Relaxed structures: P63mc ZnO(11-20) on Cmce Bi2TeO6(010)

1 cell of ZnO(11-20) on 1 of Bi2TeO6(010), with [1-100] along [100]; the film is strained by +3.3% and −4.2% in the plane and +0.9% along its normal. The learned potential PET-MAD placed the film on the substrate, for up to three pairs of terminations. DFT then relaxed up to 6 Å on each side of the interface, with the rest of the substrate held and the rest of the film rigid, and the same atoms of each slab alone.

The interface (12 Bi, 64 O, 6 Te and 28 Zn atoms), relaxed in r2SCAN+rVV10:
110
Lattice="5.362 0 0 0 5.3732 0 0 0 60.48" pbc="T T F"
O 1.271 0.973 6.599
O 3.954 1.718 6.597
Bi 2.907 0.309 7.648
Bi 0.225 2.377 7.656
O 5.21 0.562 8.921
O 2.529 2.119 8.924
O 4.227 3.772 10.24
O 1.545 4.286 10.239
Te 5.325 0.004 10.73
Te 2.643 2.679 10.731
O 3.744 1.099 11.197
O 1.063 1.587 11.194
O 2.681 3.08 12.568
O 0 4.98 12.568
Bi 0 2.739 13.582
Bi 2.681 5.321 13.582
O 1.341 4.03 14.849
O 4.021 4.03 14.849
O 1.341 1.343 14.888
O 4.021 1.343 14.888
Bi 0 0.052 16.155
Bi 2.681 2.635 16.155
O 2.681 0.393 17.17
O 0 2.293 17.17
O 1.341 4.03 18.55
O 4.021 4.03 18.55
Te 2.681 0 18.991
Te 0 2.687 18.991
O 1.341 1.343 19.433
O 4.021 1.343 19.433
O 0 3.08 20.813
O 2.681 4.98 20.813
Bi 2.681 2.739 21.827
Bi 0 5.321 21.827
O 1.341 1.343 23.133
O 4.021 1.343 23.133
O 1.341 4.03 23.095
O 4.021 4.03 23.095
Bi 2.681 0.052 24.401
Bi 0 2.635 24.401
O 0 0.393 25.415
O 2.681 2.293 25.415
O 4.254 3.837 26.716
O 1.569 4.239 26.75
Te 2.71 2.713 27.23
Te 0.026 5.357 27.251
O 3.866 1.155 27.771
O 1.183 1.57 27.78
O 2.913 3.41 28.955
O 0.131 4.729 29.029
Bi 4.718 2.708 30.34
Bi 2.075 4.994 30.434
O 1.401 3.047 30.947
O 3.998 4.452 31.305
O 4.771 2.098 32.649
Zn 4.817 0.155 32.727
O 1.343 5.006 32.7
Zn 1.226 2.99 32.873
Zn 2.182 0.263 34.331
Zn 3.979 2.906 34.263
O 2.133 2.239 34.365
O 3.993 4.87 34.378
O 4.819 2.228 35.931
Zn 4.85 0.255 35.968
Zn 1.285 2.958 35.995
O 1.323 4.925 35.96
Zn 2.17 0.256 37.587
O 2.153 2.229 37.589
Zn 3.989 2.939 37.571
O 4.001 4.912 37.59
Zn 4.842 0.255 39.208
O 4.832 2.235 39.209
Zn 1.304 2.942 39.208
O 1.32 4.922 39.208
Zn 2.161 0.255 40.839
O 2.15 2.235 40.839
Zn 3.985 2.942 40.839
O 4.001 4.922 40.839
Zn 4.842 0.255 42.469
O 4.832 2.235 42.47
Zn 1.304 2.942 42.469
O 1.32 4.922 42.469
Zn 2.161 0.255 44.1
O 2.151 2.235 44.101
Zn 3.985 2.942 44.1
O 4.001 4.922 44.1
Zn 4.842 0.255 45.731
O 4.832 2.235 45.731
Zn 1.304 2.942 45.731
O 1.32 4.922 45.73
Zn 2.161 0.255 47.361
O 2.151 2.235 47.362
Zn 3.985 2.942 47.361
O 4.001 4.922 47.361
Zn 4.842 0.255 48.992
O 4.832 2.235 48.992
Zn 1.304 2.942 48.992
O 1.32 4.922 48.991
Zn 2.182 0.269 50.596
O 2.131 2.245 50.628
Zn 3.966 2.955 50.596
O 4.019 4.932 50.628
O 4.798 2.234 52.241
O 1.351 4.921 52.241
Zn 4.896 0.262 52.284
Zn 1.253 2.949 52.283
Zn 2.398 0.426 53.635
Zn 3.752 3.112 53.636
O 2.112 2.24 53.871
O 4.037 4.927 53.872

The strained slab of P63mc ZnO(11-20) alone (28 O and 28 Zn atoms), relaxed in r2SCAN+rVV10:
56
Lattice="5.362 0 0 0 5.3732 0 0 0 34.56" pbc="T T F"
O 4.795 2.23 6.697
O 1.359 4.917 6.695
Zn 5.081 0.417 6.934
Zn 1.072 3.104 6.932
Zn 2.217 0.254 8.283
O 2.118 2.226 8.327
Zn 3.935 2.94 8.284
O 4.034 4.912 8.328
O 4.812 2.236 9.94
O 1.341 4.923 9.94
Zn 4.867 0.26 9.973
Zn 1.286 2.946 9.973
Zn 2.169 0.25 11.573
O 2.148 2.227 11.579
Zn 3.983 2.936 11.574
O 4.005 4.913 11.579
Zn 4.843 0.251 13.201
O 4.833 2.231 13.201
Zn 1.306 2.938 13.201
O 1.321 4.918 13.2
Zn 2.162 0.251 14.831
O 2.152 2.231 14.832
Zn 3.987 2.938 14.831
O 4.002 4.918 14.831
Zn 4.843 0.251 16.462
O 4.833 2.231 16.462
Zn 1.306 2.938 16.462
O 1.321 4.918 16.462
Zn 2.162 0.251 18.092
O 2.152 2.231 18.093
Zn 3.987 2.938 18.092
O 4.002 4.918 18.092
Zn 4.843 0.251 19.723
O 4.833 2.231 19.723
Zn 1.306 2.938 19.723
O 1.321 4.918 19.723
Zn 2.162 0.251 21.353
O 2.152 2.231 21.354
Zn 3.987 2.938 21.354
O 4.002 4.918 21.353
Zn 4.843 0.251 22.984
O 4.833 2.231 22.984
Zn 1.306 2.938 22.984
O 1.321 4.918 22.984
Zn 2.183 0.265 24.588
O 2.132 2.241 24.621
Zn 3.968 2.951 24.588
O 4.02 4.928 24.621
O 4.8 2.23 26.234
O 1.353 4.917 26.234
Zn 4.897 0.258 26.277
Zn 1.254 2.946 26.276
Zn 2.399 0.422 27.627
Zn 3.754 3.109 27.628
O 2.113 2.236 27.864
O 4.039 4.923 27.865
